Relaxed structures: R-3m RbLuO2(10-14) on P-3m1 Ho2O2Se(0001)

2 cells of RbLuO2(10-14) on 4 of Ho2O2Se(0001), with [1-210] along [1-100]; the film is strained by +0.7% and −2.5% in the plane and +0.5% along its normal. The learned potential PET-MAD placed the film on the substrate, for up to three pairs of terminations. DFT then relaxed up to 6 Å on each side of the interface, with the rest of the substrate held and the rest of the film rigid, and the same atoms of each slab alone.

The interface (24 Ho, 16 Lu, 56 O, 16 Rb and 12 Se atoms), relaxed in r2SCAN+rVV10:
124
Lattice="0 6.5639 0 -7.5793 0 0 0 0 53.76" pbc="T T F"
O -3.79 2.188 7.256
O 0 2.188 7.256
O -5.684 5.47 7.256
O -1.895 5.47 7.256
Ho -5.686 1.093 7.832
Ho -1.896 1.093 7.832
Ho -3.791 4.375 7.832
Ho -0.001 4.375 7.832
Se -3.79 0.002 9.832
Se -0.001 0.002 9.832
Se -5.685 3.284 9.832
Se -1.895 3.284 9.832
Ho -3.794 2.187 11.831
Ho -0.004 2.187 11.831
Ho -5.689 5.468 11.831
Ho -1.899 5.468 11.831
O -5.684 1.094 12.413
O -1.895 1.094 12.413
O -3.79 4.376 12.413
O 0 4.376 12.413
O -3.79 2.188 14.105
O 0 2.188 14.105
O -5.684 5.47 14.105
O -1.895 5.47 14.105
Ho -5.684 1.094 14.666
Ho -1.895 1.094 14.666
Ho -3.79 4.376 14.666
Ho 0 4.376 14.666
Se -3.79 0 16.631
Se 0 0 16.631
Se -5.684 3.282 16.631
Se -1.895 3.282 16.631
Ho -3.79 2.188 18.596
Ho 0 2.188 18.596
Ho -5.684 5.47 18.596
Ho -1.895 5.47 18.596
O -5.684 1.094 19.157
O -1.895 1.094 19.157
O -3.79 4.376 19.157
O 0 4.376 19.157
O -3.79 2.188 20.849
O 0 2.188 20.849
O -5.684 5.47 20.849
O -1.895 5.47 20.849
Ho -5.682 1.096 21.403
Ho -1.893 1.1 21.404
Ho -3.793 4.371 21.41
Ho -0.006 4.377 21.415
Se -5.699 3.277 23.311
Se -3.746 6.555 23.337
Se -0.037 0.046 23.406
Se -1.894 3.261 23.44
Ho -5.642 5.505 25.095
Ho -3.953 2.191 25.264
Ho -1.751 5.446 25.474
Ho -0.243 2.201 25.651
O -7.327 4.343 25.776
O -5.818 1.088 25.883
O -2.279 1.001 25.982
O -3.643 4.262 26.087
O -1.286 5.611 27.693
O -0.96 2.435 27.85
Lu -2.447 0.773 28.247
Rb -6.154 3.986 28.204
Lu -2.627 4.041 28.265
Rb -6.172 0.656 28.409
O -3.939 2.332 28.557
O -3.94 5.729 28.664
O -2.418 0.764 30.514
O -2.479 4.022 30.472
Rb -0.146 2.397 30.742
Lu -3.936 2.379 30.806
Rb -0.146 5.635 30.768
Lu -3.922 5.681 30.814
O -5.397 0.752 31.098
O -5.396 4.028 31.073
O -3.959 2.403 33.04
O -3.959 5.685 33.04
Lu -5.449 0.739 33.306
Rb -1.661 0.734 33.309
Lu -5.449 4.021 33.306
Rb -1.661 4.015 33.309
O -6.942 2.349 33.576
O -6.942 5.631 33.576
O -5.476 0.762 35.55
O -5.476 4.044 35.55
Lu -6.966 2.38 35.816
Rb -3.178 2.374 35.82
Lu -6.966 5.662 35.816
Rb -3.178 5.656 35.82
O -0.879 0.709 36.086
O -0.879 3.99 36.086
O -6.992 2.403 38.061
O -6.992 5.685 38.061
Rb -4.694 0.734 38.33
Lu -0.903 0.739 38.326
Rb -4.694 4.015 38.33
Lu -0.903 4.021 38.326
O -2.395 2.349 38.597
O -2.395 5.631 38.597
O -0.929 0.762 40.571
O -0.929 4.044 40.571
Rb -6.211 2.374 40.84
Lu -2.419 2.38 40.836
Rb -6.211 5.656 40.84
Lu -2.419 5.662 40.836
O -3.912 0.709 41.107
O -3.912 3.99 41.107
O -2.456 2.364 43.097
O -2.456 5.646 43.097
Lu -3.906 0.724 43.382
Rb -0.233 0.727 43.395
Lu -3.906 4.006 43.382
Rb -0.233 4.009 43.395
O -5.428 2.365 43.581
O -5.428 5.647 43.581
O -4.022 0.724 45.615
O -4.022 4.005 45.615
Lu -5.579 2.362 45.712
Lu -5.579 5.644 45.712
O -6.949 0.725 46.008
O -6.949 4.007 46.008
Rb -1.742 2.367 46.341
Rb -1.742 5.649 46.341

The strained slab of R-3m RbLuO2(10-14) alone (16 Lu, 32 O and 16 Rb atoms), relaxed in r2SCAN+rVV10:
64
Lattice="0 6.5639 0 -7.5793 0 0 0 0 32" pbc="T T F"
Rb -6.148 4.017 6.841
Rb -6.144 0.735 6.852
O -0.978 2.378 7.119
O -0.978 5.659 7.119
Lu -2.342 0.737 7.418
Lu -2.343 4.019 7.418
O -3.86 2.378 7.501
O -3.861 5.66 7.501
O -2.493 0.737 9.518
O -2.493 4.019 9.518
Lu -3.998 2.378 9.733
Rb -0.099 2.376 9.722
Lu -3.998 5.66 9.733
Rb -0.098 5.657 9.721
O -5.43 0.737 9.996
O -5.43 4.019 9.996
O -3.996 2.392 11.973
O -3.996 5.674 11.973
Lu -5.486 0.728 12.239
Rb -1.698 0.723 12.243
Lu -5.486 4.01 12.239
Rb -1.698 4.005 12.243
O -6.979 2.339 12.509
O -6.979 5.621 12.509
O -5.513 0.751 14.484
O -5.513 4.033 14.484
Lu -7.003 2.369 14.749
Lu -7.003 5.651 14.749
Rb -3.215 2.364 14.753
Rb -3.215 5.646 14.753
O -0.916 0.698 15.02
O -0.916 3.98 15.02
O -7.029 2.392 16.994
O -7.029 5.674 16.994
Rb -4.731 0.723 17.263
Lu -0.94 0.728 17.259
Rb -4.731 4.005 17.263
Lu -0.94 4.01 17.259
O -2.432 2.339 17.53
O -2.432 5.621 17.53
O -0.966 0.751 19.504
O -0.966 4.033 19.504
Rb -6.248 2.364 19.773
Lu -2.456 2.369 19.77
Rb -6.248 5.646 19.773
Lu -2.456 5.651 19.77
O -3.949 0.698 20.04
O -3.949 3.98 20.04
O -2.493 2.354 22.03
O -2.493 5.636 22.03
Lu -3.943 0.713 22.315
Rb -0.269 0.716 22.329
Lu -3.943 3.995 22.315
Rb -0.269 3.998 22.329
O -5.465 2.354 22.515
O -5.465 5.636 22.515
O -4.059 0.713 24.549
O -4.059 3.995 24.549
Lu -5.616 2.351 24.645
Lu -5.616 5.633 24.645
O -6.986 0.714 24.941
O -6.986 3.996 24.941
Rb -1.779 2.356 25.274
Rb -1.779 5.638 25.274
